Relaxed point defects in Sc4SiS3 (I4/mmm)

Each is one defect in a periodic cell, named by the atoms that it adds and removes. Nearby atoms may have rearranged, and its site needn't be the most stable one. Unless it was free, the lattice is the bulk crystal's, which may come from another functional.

One interstitial Ge atom (GeS24Sc32Si8), relaxed in r2SCAN with the lattice free:
65
Lattice="-10.6618 0.0005 -0.0064 0.0005 -10.631 -0.0486 0.0064 0.0483 10.6854" pbc="T T T"
Si -10.647 -10.624 -0.047
Ge -2.483 -10.511 2.459
Sc -5.343 -5.348 2.539
S -5.516 -2.821 2.453
Sc -2.446 -2.724 2.53
Sc -10.563 -10.602 2.602
S -7.948 -10.612 2.622
Sc -5.327 -10.61 2.565
S -5.332 -7.962 2.622
S -10.619 -7.937 2.622
Sc -10.625 -5.33 2.569
S -7.993 -5.317 2.611
S -2.649 -5.308 2.595
S -10.579 -2.67 2.624
Sc -7.997 -7.948 2.68
Sc -2.633 -7.916 2.651
Sc -8.024 -2.66 2.677
S -3.726 -1.315 3.977
S -10.586 -10.576 5.326
Sc -8.012 -10.568 5.322
Sc -10.64 -7.891 5.3
Si -7.993 -7.91 5.305
Sc -5.328 -7.898 5.324
Si -2.645 -7.897 5.302
S -10.635 -5.277 5.294
Sc -7.989 -5.269 5.294
S -5.318 -5.26 5.286
Sc -2.633 -5.271 5.295
Sc -10.629 -2.644 5.329
Si -7.982 -2.612 5.309
Sc -2.462 -10.511 5.388
Si -2.555 -2.691 5.37
Sc -5.345 -2.636 5.355
S -5.492 -10.444 5.488
Sc -7.997 -7.899 7.932
Sc -2.649 -7.895 7.92
Sc -7.998 -2.611 7.933
Sc -2.624 -2.624 7.927
Sc -10.629 -10.566 8.041
S -7.999 -10.569 7.978
Sc -5.345 -10.55 8.036
S -2.642 -10.566 7.961
S -10.649 -7.916 7.965
S -5.326 -7.902 7.976
Sc -10.638 -5.277 8.011
S -7.985 -5.259 7.959
Sc -5.326 -5.273 8
S -2.648 -5.267 7.961
S -10.633 -2.608 7.981
S -5.322 -2.605 7.969
Sc -8.003 -10.577 10.621
Sc -10.64 -7.915 10.624
S -7.982 -7.92 10.64
Sc -5.316 -7.926 10.616
S -2.65 -7.903 10.602
Si -10.648 -5.263 10.629
Sc -7.989 -5.275 10.616
Si -5.322 -5.284 10.607
Sc -2.656 -5.28 10.609
Sc -10.621 -2.602 10.614
S -7.992 -2.614 10.622
Sc -5.342 -2.625 10.596
S -2.645 -2.64 10.591
Sc -2.661 0.044 10.602
Si -5.335 0.043 10.678
